Relaxed structures: CuZn(110) on TaN(10−11) (ε-TaN structure)

The metal film is strained to fit the substrate, and the learned potential PET-MAD placed it. DFT then relaxed the substrate's upper half and the film's two nearest planes, with the rest of the film rigid.

The strained film alone (28 Cu and 28 Zn atoms), relaxed in r2SCAN+rVV10:
56
Lattice="-2.264 4.6691 0 -15.5754 -4.6691 0 0 0 28.0801" pbc="T T F"
Zn -3.586 2.57 16.016
Zn -16.402 -2.575 16.127
Zn -11.393 -2.417 16.247
Zn -10.014 0.083 16.234
Cu -2.42 0.22 16.21
Zn -5.023 0.447 16.188
Zn -6.405 -1.872 16.29
Zn -15.016 -0.316 16.278
Cu -17.581 -0.224 16.303
Cu -13.899 -2.669 16.435
Cu -8.897 -2.268 16.407
Cu -12.515 -0.081 16.399
Cu -6.116 2.806 16.367
Cu -7.53 0.482 16.47
Cu -9.428 1.428 18.342
Zn -14.331 -4.165 18.43
Cu -15.462 -1.835 18.424
Zn -13.094 -1.412 18.399
Cu -10.697 -1.152 18.396
Zn -8.294 -0.897 18.391
Cu -5.939 -0.422 18.419
Zn -3.542 -0.167 18.391
Cu -1.151 0.156 18.381
Cu -14.225 0.926 18.369
Zn -11.826 1.183 18.441
Zn -7.074 1.894 18.447
Cu -4.668 2.166 18.394
Zn -2.277 2.508 18.354
Zn -16.108 -3.145 20.448
Cu -13.721 -2.811 20.448
Zn -11.335 -2.478 20.448
Cu -8.948 -2.144 20.448
Zn -6.561 -1.811 20.448
Cu -17.24 -0.81 20.448
Zn -14.854 -0.477 20.448
Cu -12.467 -0.143 20.448
Zn -10.08 0.19 20.448
Cu -7.693 0.524 20.448
Zn -5.306 0.857 20.448
Cu -2.92 1.191 20.448
Cu -6.438 3.192 20.448
Zn -4.052 3.525 20.448
Zn -14.349 -4.145 22.503
Cu -15.481 -1.811 22.503
Zn -13.094 -1.477 22.503
Cu -10.707 -1.144 22.503
Zn -8.321 -0.81 22.503
Cu -5.934 -0.477 22.503
Zn -3.547 -0.143 22.503
Cu -1.16 0.19 22.503
Cu -14.226 0.857 22.503
Zn -11.839 1.191 22.503
Cu -9.453 1.524 22.503
Zn -7.066 1.858 22.503
Cu -4.679 2.191 22.503
Zn -2.292 2.525 22.503

The substrate's slab alone (36 N and 36 Ta atoms), relaxed in r2SCAN+rVV10:
72
Lattice="-2.264 4.6691 0 -15.5754 -4.6691 0 0 0 28.0801" pbc="T T F"
N -15.72 -2.95 5.5
N -12.038 1.719 5.5
N -6.091 1.719 5.5
Ta -11.659 -2.812 6.058
Ta -7.976 1.857 6.058
Ta -2.03 1.857 6.058
N -15.56 0.445 6.328
N -9.614 0.445 6.328
N -3.667 0.445 6.328
Ta -14.816 -1.421 6.385
Ta -8.869 -1.421 6.385
Ta -5.187 3.248 6.385
Ta -15.36 -4.6 6.712
Ta -11.678 0.069 6.712
Ta -5.731 0.069 6.712
N -12.992 -1.648 7.314
N -7.045 -1.648 7.314
N -3.363 3.021 7.314
N -13.342 1.048 7.854
N -7.396 1.048 7.854
N -1.449 1.048 7.854
Ta -13.176 -3.505 8.383
Ta -9.494 1.164 8.383
Ta -3.547 1.164 8.383
Ta -16.145 -2.048 8.793
Ta -10.199 -2.048 8.793
N -17.042 -0.227 8.791
N -11.096 -0.227 8.791
N -5.149 -0.227 8.791
Ta -6.516 2.621 8.793
Ta -13.171 -0.623 9.193
Ta -7.224 -0.623 9.193
Ta -3.542 4.046 9.193
N -14.37 -2.333 9.752
N -8.424 -2.334 9.752
N -4.741 2.336 9.752
N -14.773 0.354 10.275
N -8.827 0.354 10.275
N -2.88 0.354 10.275
Ta -14.594 -4.198 10.835
Ta -10.912 0.472 10.835
Ta -4.966 0.472 10.835
Ta -11.634 -2.745 11.234
N -12.509 -0.912 11.237
N -6.562 -0.912 11.237
Ta -7.951 1.924 11.234
Ta -2.005 1.924 11.234
N -2.88 3.757 11.237
Ta -14.593 -1.308 11.644
Ta -8.646 -1.309 11.644
Ta -4.964 3.361 11.644
N -15.8 -3.028 12.174
N -12.117 1.641 12.174
N -6.171 1.641 12.174
N -16.164 -0.305 12.714
N -10.218 -0.305 12.714
N -4.272 -0.305 12.714
Ta -12.379 -0.274 13.316
Ta -6.433 -0.274 13.316
Ta -2.751 4.395 13.316
Ta -12.95 -3.401 13.642
Ta -9.267 1.268 13.642
Ta -3.321 1.268 13.642
N -13.953 -1.66 13.7
N -8.007 -1.66 13.7
N -4.324 3.009 13.7
Ta -16.076 -2.072 13.97
Ta -10.129 -2.072 13.97
Ta -6.447 2.597 13.97
N -13.452 1.032 14.527
N -7.506 1.032 14.527
N -1.56 1.032 14.527

The strained film alone (28 Cu and 28 Zn atoms), relaxed in r2SCAN+rVV10:
56
Lattice="-2.264 4.6691 0 -15.5754 -4.6691 0 0 0 28.0801" pbc="T T F"
Zn -11.607 -2.906 16.583
Zn -15.126 -0.905 16.583
Zn -10.352 -0.238 16.583
Zn -5.579 0.429 16.583
Zn -0.805 1.096 16.583
Zn -9.097 2.43 16.583
Zn -4.324 3.097 16.583
Cu -13.994 -3.24 16.774
Cu -9.22 -2.573 16.774
Cu -12.739 -0.572 16.774
Cu -7.965 0.095 16.774
Cu -3.192 0.762 16.774
Cu -6.711 2.763 16.774
Cu -1.937 3.43 16.774
Cu -15.752 -2.241 18.735
Cu -10.979 -1.574 18.735
Cu -6.205 -0.907 18.735
Cu -1.432 -0.24 18.735
Cu -14.498 0.427 18.735
Cu -9.724 1.094 18.735
Cu -4.951 1.761 18.735
Zn -13.366 -1.906 18.784
Zn -8.593 -1.239 18.784
Zn -3.819 -0.572 18.784
Zn -16.885 0.095 18.784
Zn -12.112 0.762 18.784
Zn -7.338 1.429 18.784
Zn -2.564 2.096 18.784
Cu -13.99 -3.242 20.808
Zn -11.604 -2.908 20.808
Cu -9.217 -2.575 20.808
Zn -15.123 -0.907 20.808
Cu -12.736 -0.574 20.808
Zn -10.349 -0.24 20.808
Cu -7.962 0.093 20.808
Zn -5.575 0.427 20.808
Cu -3.189 0.76 20.808
Zn -0.802 1.094 20.808
Zn -9.094 2.428 20.808
Cu -6.707 2.761 20.808
Zn -4.321 3.095 20.808
Cu -1.934 3.428 20.808
Cu -15.75 -2.241 22.863
Zn -13.363 -1.908 22.863
Cu -10.976 -1.574 22.863
Zn -8.589 -1.241 22.863
Cu -6.203 -0.907 22.863
Zn -3.816 -0.574 22.863
Cu -1.429 -0.24 22.863
Zn -16.882 0.093 22.863
Cu -14.495 0.427 22.863
Zn -12.108 0.76 22.863
Cu -9.722 1.094 22.863
Zn -7.335 1.427 22.863
Cu -4.948 1.761 22.863
Zn -2.561 2.094 22.863
